Relaxed structures from a DFT study of In on Al's site near the interface of amorphous Al2O3 on amorphous InGaZn4O7

They can include metastable forms and reference structures, such as a clean host or a free molecule. Learned potentials proposed many of the starting structures, and made any amorphous part.

A periodic cell (Al51Ga11In12O155Zn44, charge -1, net moment 1 μB), relaxed in r2SCAN:
273
Lattice="11 0 0 0 11 0 0 0 25.5228" pbc="T T T"
Zn 3.538 4.368 0.079
Zn 0.507 1.302 0.163
O 5.489 3.851 0.179
O 8.524 7.718 0.184
Al 10.635 4.568 0.405
Zn 2.186 6.947 0.422
Zn 5.044 8.604 0.369
Ga 6.592 0.452 0.518
Zn 10.461 7.833 0.553
O 6.946 9.68 0.582
In 7.514 5.77 0.686
O 3.161 8.826 0.783
Zn 8.587 2.244 1.432
O 5.956 7.173 1.416
O 2.962 5.573 1.459
O 3.914 1.794 1.659
O 10.4 1.504 1.809
O 6.831 1.322 2.115
O 7.731 3.92 2.067
O 0.857 7.551 2.128
In 7.707 8.41 2.138
O 10.805 4.459 2.189
In 5.666 3.154 2.286
Zn 4.437 6.486 2.406
O 8.606 6.535 2.542
Zn 1.339 5.647 2.631
Zn 2.347 8.87 2.656
Zn 10.725 10.849 2.795
O 1.669 10.664 2.931
O 9.527 9.315 2.956
Ga 3.033 0.926 3.051
Zn 0.309 2.726 3.169
O 4.859 4.845 3.337
In 8.928 4.776 3.637
Zn 10.503 7.681 3.589
O 3.784 7.89 3.631
O 6.944 9.564 3.666
O 2.151 2.415 3.79
O 4.395 10.949 3.808
Zn 6.312 0.587 3.851
O 5.449 2.468 4.404
Zn 5.23 8.968 4.448
O 1.945 5.451 4.482
Ga 8.651 10.003 4.606
O 10.186 3.32 4.72
In 3.411 3.821 4.71
O 10.291 0.146 4.781
Zn 5.74 5.752 4.832
O 0.943 8.385 4.867
O 9.943 6.3 5.023
Zn 2.606 7.278 5.1
O 7.679 0.439 5.343
O 7.561 5.002 5.278
Zn 0.994 10.323 5.321
O 6.369 7.387 5.565
Zn 4.339 0.597 5.666
In 0.359 4.8 5.775
O 8.937 8.646 5.821
Zn 9.458 1.6 5.882
Ga 8.147 6.856 5.905
O 4.669 4.664 6.107
O 2.487 0.28 6.154
In 6.47 3.248 6.178
O 5.053 9.786 6.218
In 10.772 7.958 6.633
O 1.89 3.593 6.662
O 3.309 7.734 6.833
Zn 6.662 10.815 6.907
Zn 1.568 1.674 7.016
O 5.438 1.477 7.051
O 8.226 2.467 7.136
Zn 5.402 8.157 7.231
O 0.618 6.181 7.437
O 0.826 9.552 7.414
Zn 2.939 9.636 7.354
O 10.752 1.506 7.575
O 8.762 6.884 7.731
Zn 4.718 5.134 7.982
O 6.285 4.051 8.219
Zn 2.391 6.816 8.225
O 6.788 9.629 8.422
Zn 9.737 2.894 8.507
Ga 2.019 3.864 8.523
O 5.63 6.775 8.541
Zn 4.272 1.215 8.573
Zn 0.1 10.87 8.624
Zn 7.031 2.35 8.771
Zn 7.335 5.641 8.841
O 2.617 2.156 8.921
Zn 10.287 5.738 8.933
O 3.897 10.332 8.922
O 3.159 5.149 9.148
In 8.392 8.525 9.128
O 8.837 4.494 9.329
O 0.445 4.028 9.426
O 9.566 10.163 9.682
O 2.408 7.765 9.847
O 5.726 1.419 9.937
O 8.607 2.067 10.054
Zn 5.743 10.26 10.064
O 1.206 0.006 10.25
O 10.47 7.178 10.229
O 7.561 7.11 10.422
Zn 5.555 7.325 10.385
In 2.885 9.651 10.676
Ga 8.613 0.402 10.807
In 2.179 1.739 10.987
Ga 1.113 7.301 11.031
Ga 8.47 3.71 11.079
Zn 3.504 5.157 11.203
O 4.803 8.886 11.246
O 6.649 3.951 11.314
O 7.227 10.391 11.337
Ga 5.469 2.513 11.377
Zn 0.448 4.448 11.37
Zn 10.828 10.015 11.392
O 3.772 3.24 11.586
Zn 9.02 6.994 11.713
O 3.508 0.353 11.826
O 9.639 4.982 11.826
O 4.966 6.189 11.938
O 1.737 5.824 12.047
O 1.231 8.841 12.03
O 9.831 0.463 12.175
O 0.768 2.716 12.175
O 9.447 8.686 12.634
Zn 6.53 5.373 12.714
O 8.478 2.664 12.847
Zn 4.763 7.893 12.973
Zn 7.782 9.611 13.006
O 5.681 1.66 13.121
Ga 10.21 2.029 13.121
Al 4.155 0.587 13.421
O 8.035 6.304 13.594
Zn 0.055 8.616 13.673
Zn 9.689 5.348 13.773
Zn 4.331 3.353 13.921
O 3.05 7.592 13.892
Al 2.041 6.136 14.004
Ga 7.145 2.486 14.093
Zn 1.606 2.736 14.125
O 6.36 8.368 14.093
O 2.751 4.499 14.21
O 0.258 6.705 14.24
O 3.237 1.736 14.282
O 6.236 4.148 14.262
O 4.258 10.041 14.346
O 0.225 1.304 14.422
O 10.494 3.772 14.371
O 7.27 10.654 14.593
O 1.27 9.662 14.808
Al 7.587 7.366 14.963
Al 2.893 8.978 14.961
Al 5.829 9.808 15.245
Al 0.401 0.027 15.53
O 7.816 1.924 15.749
O 9.049 7.871 15.844
Al 8.168 0.219 15.965
O 4.678 3.337 16.045
Al 5.924 4.83 15.993
O 4.373 5.763 16.003
O 1.882 6.084 16.006
O 9.757 10.46 15.955
Al 10.747 3.827 16.08
Al 3.02 4.477 16.104
Al 0.236 6.753 16.066
O 1.487 3.346 16.192
O 6.836 6.423 16.223
O 5.409 0.216 16.517
O 10.136 5.47 16.6
O 3.187 8.502 16.628
O 6.36 8.926 16.697
O 7.453 4.201 16.893
O 0.987 0.543 17.025
Al 4.929 1.866 16.975
Al 9.743 9.002 16.968
O 0.347 8.239 17.064
O 9.892 2.879 17.223
Al 1.635 2.058 17.407
Al 3.472 6.528 17.391
Al 7.992 2.595 17.503
Al 8.548 5.426 17.517
O 7.791 0.004 17.705
O 3.336 1.721 17.671
Al 6.389 7.482 17.791
O 3.087 4.733 17.906
Al 1.919 8.716 17.864
Al 6.121 10.287 17.974
O 6.193 2.432 18.149
O 4.985 6.587 18.442
O 7.736 6.596 18.581
O 2.369 7.212 18.629
O 9.48 9.405 18.679
O 1.133 2.902 18.882
O 2.063 10.037 18.976
O 8.799 1.903 19.065
Al 10.217 3.063 19.082
O 9.151 4.558 19.062
O 5.941 8.844 19.066
Al 8.948 0.136 19.247
O 5.328 0.263 19.31
In 3.317 0.648 19.399
Al 2.505 4.173 19.446
Al 5.732 3.042 19.723
O 6.418 4.656 20.048
O 3.872 2.938 20.082
O 1.124 5.249 20.065
Al 8.157 5.578 20.146
Al 5.173 5.915 20.062
Al 9.953 8.461 20.079
O 10.58 0.199 20.319
Al 1.962 6.953 20.338
O 0.671 8.355 20.276
O 9.312 6.935 20.465
Al 1.081 10.108 20.538
O 3.576 5.462 20.619
Al 5.011 8.624 20.556
O 7.788 10.794 20.572
Al 6.165 0.351 20.93
O 10.562 2.984 20.912
O 2.143 0.475 21.035
O 3.29 8.267 20.983
O 5.87 2.079 21.202
O 5.833 7.14 21.182
Al 0.585 4.312 21.434
O 5.223 10.002 21.615
Al 10.742 1.401 21.703
O 9.456 9.106 21.666
Al 4.187 2.603 21.902
O 8.362 5.485 22.026
O 2.198 3.695 22.069
O 1.818 6.567 22.141
Al 9.003 7.249 22.195
Al 8.431 10.462 22.233
O 9.212 1.117 22.549
Al 3.267 5.285 22.516
O 0.829 10.054 22.528
Al 2.221 0.316 22.815
O 3.894 1.109 22.816
O 4.692 4.051 22.83
Al 2.959 8.008 22.757
O 6.808 0.289 22.946
O 10.79 4.728 22.983
O 7.61 7.865 23.034
O 0.944 1.653 23.074
Al 5.951 7.169 23.084
O 4.193 6.77 23.156
O 10.401 7.42 23.297
O 7.526 3.343 23.416
Al 8.939 4.536 23.361
Al 5.008 10.511 23.366
Al 10.556 9.227 23.492
O 3.233 9.757 23.476
Al 7.86 1.623 23.558
Al 0.801 6.311 23.686
Al 1.583 3.281 23.828
O 8.918 9.911 23.922
Al 6.013 4.177 24.018
O 2.247 5.069 24.102
O 5.719 8.831 24.07
O 6.502 5.838 24.218
O 1.909 7.803 24.23
Al 7.655 8.837 24.567
O 2.998 2.738 24.761
Al 2.072 9.491 25.003
O 5.016 0.362 25.061
O 9.047 4.708 25.138
O 2.129 0.302 25.241
O 0.395 3.173 25.204
O 0.255 9.439 25.191
O 7.966 1.419 25.278
Al 3.589 1.317 25.513
O 0.311 6.116 25.458

A periodic cell (Al51Ga11In12O155Zn44), relaxed in r2SCAN:
273
Lattice="11 0 0 0 11 0 0 0 25.5228" pbc="T T T"
O 2.228 0.245 0.144
Al 3.64 1.294 0.125
O 5.575 3.78 0.201
Zn 3.645 4.266 0.196
Zn 2.434 6.771 0.162
O 8.621 7.771 0.224
Al 10.672 4.609 0.43
Zn 5.121 8.652 0.365
Ga 6.692 0.499 0.461
Zn 10.571 7.872 0.593
O 7.023 9.72 0.565
In 7.575 5.818 0.682
O 3.235 8.716 0.789
Zn 8.678 2.253 1.43
O 6.015 7.209 1.42
O 3.026 5.565 1.472
O 10.485 1.522 1.789
O 4.001 1.855 1.76
O 6.915 1.312 2.103
O 7.822 3.925 2.076
In 7.762 8.449 2.129
O 10.837 4.511 2.221
O 0.842 7.6 2.19
In 5.783 3.154 2.298
Zn 4.493 6.519 2.395
Zn 1.376 5.733 2.577
O 8.607 6.56 2.586
Zn 2.39 8.836 2.602
Zn 10.746 10.871 2.735
O 9.568 9.345 2.964
Ga 3.065 0.925 3.068
Zn 0.347 2.751 3.134
O 1.705 10.622 3.074
O 4.919 4.86 3.309
In 8.971 4.794 3.646
Zn 10.508 7.702 3.63
O 3.82 7.891 3.645
O 6.98 9.584 3.661
Zn 6.329 0.599 3.844
O 2.17 2.402 3.827
O 4.416 10.964 3.856
O 5.538 2.496 4.381
O 1.987 5.459 4.448
Zn 5.298 8.94 4.443
In 3.462 3.833 4.628
Ga 8.687 10.029 4.599
O 10.232 3.334 4.724
O 10.322 0.168 4.768
Zn 5.779 5.735 4.821
O 0.956 8.381 4.939
O 9.973 6.298 5.041
Zn 2.632 7.291 5.096
Zn 1.088 10.34 5.092
O 7.709 0.449 5.349
O 7.597 4.999 5.292
O 6.38 7.368 5.564
Zn 4.305 0.475 5.734
In 0.409 4.816 5.733
O 8.956 8.643 5.792
Zn 9.469 1.596 5.879
Ga 8.159 6.859 5.898
O 4.661 4.654 6.078
O 2.438 0.191 6.211
In 6.476 3.232 6.17
O 5.144 9.751 6.208
O 1.853 3.568 6.657
In 10.77 7.965 6.658
O 3.289 7.738 6.851
Zn 6.699 10.809 6.909
O 5.417 1.457 7.034
Zn 1.542 1.649 6.989
O 8.22 2.454 7.14
Zn 5.353 8.14 7.226
O 0.611 6.147 7.427
Zn 2.78 9.582 7.46
O 10.735 1.493 7.583
O 8.772 6.906 7.726
O 0.788 9.412 7.664
Zn 4.693 5.114 7.957
O 6.266 4.043 8.197
Zn 2.366 6.799 8.23
Zn 9.714 2.874 8.514
Ga 1.986 3.838 8.507
O 5.598 6.763 8.527
O 6.807 9.67 8.464
Zn 4.251 1.191 8.555
Zn 0.051 10.878 8.647
Zn 7.005 2.341 8.764
Zn 7.304 5.643 8.827
O 2.595 2.135 8.897
Zn 10.264 5.722 8.91
O 3.87 10.311 8.922
O 3.134 5.121 9.12
In 8.391 8.527 9.132
O 8.806 4.491 9.302
O 0.418 4.008 9.423
O 9.519 10.18 9.724
O 5.69 1.425 9.925
O 2.441 7.719 9.873
O 8.579 2.065 10.059
Zn 5.726 10.27 10.075
O 10.441 7.169 10.198
O 1.188 0.018 10.261
O 7.519 7.107 10.394
Zn 5.506 7.336 10.366
In 2.858 9.646 10.683
Ga 8.573 0.415 10.855
In 2.169 1.741 10.971
Ga 1.081 7.299 10.999
Ga 8.428 3.711 11.056
Zn 3.464 5.152 11.177
O 6.607 3.953 11.292
O 4.781 8.894 11.257
Ga 5.43 2.511 11.367
Zn 0.415 4.437 11.363
Zn 10.809 10.04 11.386
O 7.147 10.48 11.408
O 3.732 3.235 11.555
Zn 8.982 6.979 11.675
O 3.485 0.352 11.837
O 9.603 4.976 11.794
O 4.905 6.202 11.92
O 1.699 5.825 12.034
O 1.19 8.829 12.004
O 9.817 0.474 12.204
O 0.758 2.711 12.179
O 9.36 8.691 12.565
Zn 6.474 5.386 12.67
O 8.437 2.666 12.833
Zn 4.673 7.893 12.971
Zn 7.706 9.59 13.005
O 5.639 1.69 13.137
Ga 10.179 2.055 13.127
Al 4.125 0.588 13.43
O 7.982 6.307 13.548
Zn 10.941 8.599 13.616
Zn 9.625 5.347 13.736
Zn 4.331 3.34 13.951
Al 1.979 6.144 13.965
O 3.003 7.604 13.968
Ga 7.115 2.528 14.088
Zn 1.597 2.737 14.087
O 6.291 8.348 14.087
O 6.232 4.197 14.249
O 2.776 4.528 14.171
O 0.178 6.708 14.175
O 3.209 1.734 14.304
O 10.45 3.783 14.32
O 4.196 10.038 14.367
O 0.155 1.358 14.483
O 1.149 9.64 14.714
O 7.244 10.594 14.655
Al 7.537 7.344 14.924
Al 2.775 9.018 14.989
Al 5.78 9.756 15.238
Al 0.408 0.022 15.495
O 7.737 1.915 15.747
O 8.992 7.935 15.734
O 1.786 6.045 15.913
Al 8.185 0.23 15.955
O 4.731 3.377 16.031
Al 10.702 3.788 16.03
Al 2.926 4.557 16.04
Al 5.928 4.842 15.995
Al 0.167 6.715 15.996
O 1.455 3.356 16.131
O 4.344 5.795 16.108
O 9.799 10.515 16.062
O 6.82 6.429 16.226
O 5.246 0.209 16.546
O 10.085 5.433 16.547
O 6.198 8.876 16.728
O 1.345 0.496 16.846
O 2.92 8.944 16.754
O 7.442 4.195 16.904
Al 9.683 8.966 16.941
Al 4.979 1.967 17.031
O 0.242 8.118 17.092
O 9.869 2.821 17.173
Al 1.689 2.1 17.358
Al 7.989 2.585 17.512
Al 8.583 5.359 17.551
O 3.38 1.857 17.712
Al 3.657 6.254 17.675
O 7.731 10.98 17.659
Al 6.446 7.419 17.843
In 3.358 10.794 17.763
O 3.023 4.616 17.882
Al 6.16 10.189 18.006
O 6.221 2.429 18.214
Al 1.637 8.524 18.165
O 5.142 6.415 18.584
O 7.837 6.571 18.588
O 9.331 9.313 18.625
O 2.521 7.12 18.666
O 1.052 2.857 18.793
O 8.79 1.854 19.028
O 2.017 10.018 19.015
O 5.105 0.083 19.131
Al 10.211 2.979 19.091
O 9.187 4.484 19.06
O 6.017 8.74 19.122
Al 8.873 0.082 19.241
Al 2.43 3.944 19.371
Al 5.704 3.086 19.761
O 0.676 8.333 19.971
Al 9.92 8.387 20
O 3.904 3.178 20.104
O 1.272 5.131 20.11
O 10.443 0.087 20.216
O 6.519 4.632 20.151
Al 8.251 5.514 20.19
Al 5.292 5.888 20.276
Al 2.17 6.8 20.415
O 9.459 6.813 20.488
Al 1.028 10.176 20.48
O 7.642 10.832 20.513
Al 5.036 8.626 20.617
Al 5.957 0.328 20.686
O 3.662 5.639 20.808
O 10.638 2.93 20.918
O 3.297 8.293 21.015
O 1.666 0.76 21.084
O 5.779 2.008 21.138
O 5.891 7.186 21.305
Al 0.644 4.251 21.49
O 9.294 9.038 21.522
Al 10.913 1.296 21.624
O 5.242 10.025 21.633
Al 4.096 2.616 21.852
O 8.361 5.49 22.057
O 2.224 3.615 22.187
O 1.807 6.574 22.184
Al 8.999 7.269 22.183
Al 8.399 10.475 22.152
O 0.861 9.887 22.409
O 9.298 1.078 22.459
Al 3.332 5.315 22.627
Al 2.216 0.302 22.709
O 3.853 1.089 22.727
O 4.722 4.032 22.848
Al 2.93 8.078 22.785
O 10.808 4.746 22.99
O 6.88 0.277 23.065
Al 5.961 7.206 23.19
O 7.651 7.802 23.152
O 4.178 6.849 23.272
O 10.4 7.453 23.288
O 0.956 1.513 23.389
O 7.592 3.32 23.421
Al 8.97 4.543 23.374
Al 5.072 10.596 23.365
Al 7.988 1.597 23.539
Al 10.63 9.227 23.533
O 3.204 9.833 23.533
Al 0.76 6.328 23.678
O 8.998 9.906 23.842
Al 1.66 3.24 23.938
Al 6.061 4.13 24.025
O 5.745 8.887 24.073
O 2.315 5.083 24.176
O 1.87 7.862 24.236
O 6.477 5.811 24.278
Al 7.747 8.88 24.573
O 3.076 2.69 24.832
O 5.066 0.417 25.081
O 9.088 4.742 25.15
Al 2.135 9.525 25.1
O 0.302 9.534 25.207
O 8.122 1.429 25.275
O 0.465 3.226 25.281
Zn 0.518 1.254 25.512
O 0.362 6.147 25.473

A periodic cell (Al51Ga11In12O155Zn44), relaxed in r2SCAN:
273
Lattice="11 0 0 0 11 0 0 0 25.5228" pbc="T T T"
O 2.189 0.272 0.024
Al 3.643 1.264 0.003
Zn 3.614 4.31 0.024
O 5.596 3.94 0.134
O 8.577 7.647 0.141
Zn 0.608 1.315 0.246
Zn 4.982 8.457 0.31
Al 10.716 4.553 0.407
Zn 2.259 6.954 0.435
Ga 6.683 0.467 0.464
In 7.561 5.726 0.649
Zn 10.512 7.8 0.629
O 7.144 9.736 0.561
O 3.166 8.795 0.78
Zn 8.628 2.267 1.395
O 3.001 5.516 1.443
O 5.988 7.134 1.379
O 3.974 1.844 1.645
O 10.419 1.516 1.833
O 6.861 1.326 2.078
O 7.778 3.917 2.073
In 7.725 8.394 2.094
O 10.831 4.449 2.203
O 0.901 7.51 2.209
In 5.723 3.167 2.262
Zn 4.451 6.474 2.386
O 8.617 6.527 2.528
Zn 1.394 5.617 2.619
Zn 2.389 8.877 2.594
Zn 10.702 10.807 2.703
O 9.548 9.277 2.945
Ga 3.056 0.936 3.006
O 1.669 10.652 3.037
Zn 0.309 2.72 3.196
O 4.892 4.843 3.322
In 8.953 4.789 3.643
Zn 10.533 7.673 3.625
O 3.807 7.874 3.63
O 6.955 9.553 3.623
Zn 6.299 0.591 3.827
O 2.172 2.409 3.775
O 4.385 10.972 3.814
O 5.502 2.489 4.362
Zn 5.293 8.903 4.44
O 1.977 5.435 4.491
Ga 8.649 9.993 4.573
O 10.276 0.147 4.738
O 10.202 3.33 4.743
In 3.444 3.807 4.662
Zn 5.752 5.725 4.831
O 0.94 8.385 4.937
O 9.962 6.281 5.032
Zn 2.618 7.294 5.094
Zn 1.05 10.349 5.084
O 7.669 0.418 5.326
O 7.577 4.997 5.286
O 6.351 7.359 5.578
Zn 4.263 0.46 5.704
In 0.384 4.808 5.768
O 8.93 8.621 5.775
Zn 9.43 1.557 5.886
Ga 8.131 6.85 5.914
O 4.649 4.64 6.094
O 2.401 0.192 6.2
In 6.444 3.217 6.17
O 5.105 9.741 6.182
O 1.83 3.552 6.676
In 10.741 7.959 6.659
O 3.26 7.728 6.862
Zn 6.655 10.803 6.898
O 5.367 1.445 7.018
Zn 1.518 1.628 7.039
O 8.18 2.425 7.134
Zn 5.33 8.154 7.253
O 0.574 6.147 7.451
Zn 2.739 9.576 7.457
O 10.693 1.479 7.583
O 0.749 9.425 7.641
O 8.748 6.911 7.738
Zn 4.679 5.114 7.976
O 6.25 4.036 8.2
Zn 2.338 6.798 8.253
O 6.758 9.643 8.442
Zn 9.68 2.869 8.517
Ga 1.97 3.831 8.532
O 5.585 6.762 8.55
Zn 4.216 1.175 8.557
Zn 0.011 10.865 8.663
Zn 6.972 2.332 8.775
O 2.555 2.115 8.911
Zn 7.284 5.636 8.854
O 3.835 10.294 8.917
Zn 10.242 5.728 8.958
O 3.114 5.122 9.13
In 8.347 8.525 9.161
O 8.785 4.484 9.318
O 0.396 3.995 9.444
O 9.491 10.167 9.739
O 5.652 1.412 9.927
O 2.369 7.727 9.891
O 8.55 2.057 10.046
Zn 5.697 10.254 10.078
O 10.399 7.169 10.257
O 1.145 10.999 10.271
O 7.507 7.104 10.432
Zn 5.495 7.317 10.402
In 2.829 9.635 10.693
Ga 8.557 0.425 10.871
In 2.103 1.725 10.997
Ga 8.387 3.689 11.078
Ga 1.042 7.302 11.056
Zn 3.435 5.152 11.213
O 6.56 3.946 11.302
O 4.755 8.887 11.261
Ga 5.373 2.505 11.366
Zn 0.375 4.411 11.39
Zn 10.765 10.006 11.415
O 7.149 10.438 11.377
O 3.671 3.222 11.543
Zn 8.957 6.998 11.749
O 3.428 0.333 11.844
O 9.565 4.94 11.831
O 1.658 5.805 12.036
O 4.888 6.195 11.953
O 1.17 8.841 12.061
O 9.802 0.462 12.218
O 0.695 2.686 12.232
Zn 6.45 5.37 12.722
O 9.39 8.7 12.674
O 8.353 2.569 12.781
Zn 4.669 7.901 13.006
Zn 7.709 9.609 13.01
O 5.547 1.669 13.125
Ga 10.111 2.022 13.193
Al 4.052 0.534 13.448
O 7.978 6.321 13.567
Zn 0.017 8.647 13.717
Zn 9.616 5.326 13.774
O 2.941 7.601 13.905
Ga 7.043 2.47 14.048
Zn 4.249 3.296 13.955
Al 1.946 6.121 13.977
Zn 1.544 2.692 14.113
O 2.665 4.461 14.144
O 6.32 8.393 14.087
O 0.141 6.701 14.179
O 3.131 1.66 14.334
O 6.184 4.146 14.265
O 10.219 3.659 14.386
O 4.177 9.996 14.395
O 0.112 1.298 14.554
O 7.204 10.684 14.589
Al 7.574 7.394 14.939
O 1.204 9.679 14.964
Al 2.821 8.915 15.085
Al 5.778 9.816 15.249
Al 0.293 0.025 15.656
O 7.715 1.926 15.708
O 4.292 5.78 15.903
O 1.754 6.015 15.887
O 9.056 7.83 15.891
Al 8.088 0.214 15.978
O 4.54 3.337 15.997
Al 2.898 4.529 16.031
Al 5.838 4.877 15.967
Al 0.136 6.696 16.017
O 9.663 10.409 16.033
O 1.324 3.319 16.124
Al 10.548 3.679 16.085
O 6.746 6.482 16.154
O 5.319 0.215 16.54
O 10.057 5.371 16.498
O 3.119 8.364 16.72
O 6.424 8.995 16.697
O 7.36 4.304 16.902
Al 4.737 1.87 16.965
O 0.33 8.093 17.13
Al 9.779 8.945 17.051
O 0.61 0.692 17.272
O 9.64 2.795 17.317
Al 1.572 2.162 17.408
Al 7.748 2.667 17.373
Al 3.603 6.519 17.388
Al 8.563 5.457 17.495
O 3.167 1.577 17.644
Al 6.424 7.49 17.739
O 7.701 0.102 17.751
O 3.017 4.727 17.812
Al 5.975 10.286 17.995
O 5.991 2.479 18.057
Al 1.842 8.504 18.167
O 5.168 6.381 18.352
O 7.876 6.751 18.483
O 9.967 9.735 18.742
O 2.008 10.179 18.736
O 0.984 3.025 18.802
O 2.716 7.128 18.751
Al 0.443 0.005 18.996
O 9.278 4.746 19.035
O 5.854 8.783 19.01
Al 10.109 3.111 19.136
Al 8.551 0.55 19.24
O 8.096 2.344 19.238
O 5.219 0.173 19.408
Al 2.445 4.171 19.356
In 3.23 0.738 19.605
O 10.164 1.141 19.602
Al 6.472 2.977 19.7
O 0.861 8.131 19.884
O 3.495 2.837 20.003
O 6.67 4.704 20.046
Al 5.292 5.818 20.029
O 1.219 5.286 20.081
Al 8.289 5.787 20.095
Al 10.275 8.646 20.182
Al 2.117 6.913 20.39
O 9.219 7.323 20.497
Al 5.061 8.567 20.572
O 7.73 10.798 20.577
O 1.169 0.559 20.733
O 3.721 5.394 20.652
O 10.494 3.242 20.948
Al 6.07 0.343 21.033
O 5.815 2.126 21.097
O 5.946 7.084 21.134
O 3.379 8.248 21.055
Al 10.745 1.585 21.49
Al 0.669 4.43 21.483
O 9.973 9.588 21.644
Al 4.077 2.712 21.681
O 5.388 9.852 21.716
O 3.561 1.012 22.03
O 8.6 5.517 21.955
O 2.248 3.744 22.11
O 1.92 6.527 22.176
Al 9.117 7.205 22.235
Al 8.535 10.49 22.193
Al 1.923 0.448 22.39
O 9.242 1.177 22.384
Al 3.369 5.286 22.54
O 4.75 4 22.785
Al 3.098 8.012 22.832
O 6.848 0.322 22.931
O 7.749 8.001 22.9
O 0.868 1.776 22.981
Al 6.108 7.149 23.015
O 10.892 4.795 23.062
O 4.339 6.749 23.184
O 10.512 7.517 23.245
O 1.207 10.07 23.162
O 7.614 3.358 23.315
Al 9.029 4.536 23.344
Al 7.943 1.646 23.498
Al 5.208 10.246 23.474
Al 10.653 9.324 23.567
Al 0.887 6.345 23.72
O 3.568 9.585 23.667
Al 1.664 3.275 23.822
Al 6.094 4.172 23.929
O 8.987 9.972 23.896
O 6.726 5.806 24.071
O 2.366 5.055 24.156
O 1.967 7.78 24.244
O 5.946 8.699 24.174
O 3.145 2.619 24.595
Al 7.791 8.837 24.573
Al 2.059 9.573 24.851
O 5.1 0.392 24.968
O 9.119 4.629 25.14
O 8.035 1.478 25.225
O 0.563 3.173 25.269
O 0.242 9.388 25.345
O 0.359 6.119 25.476
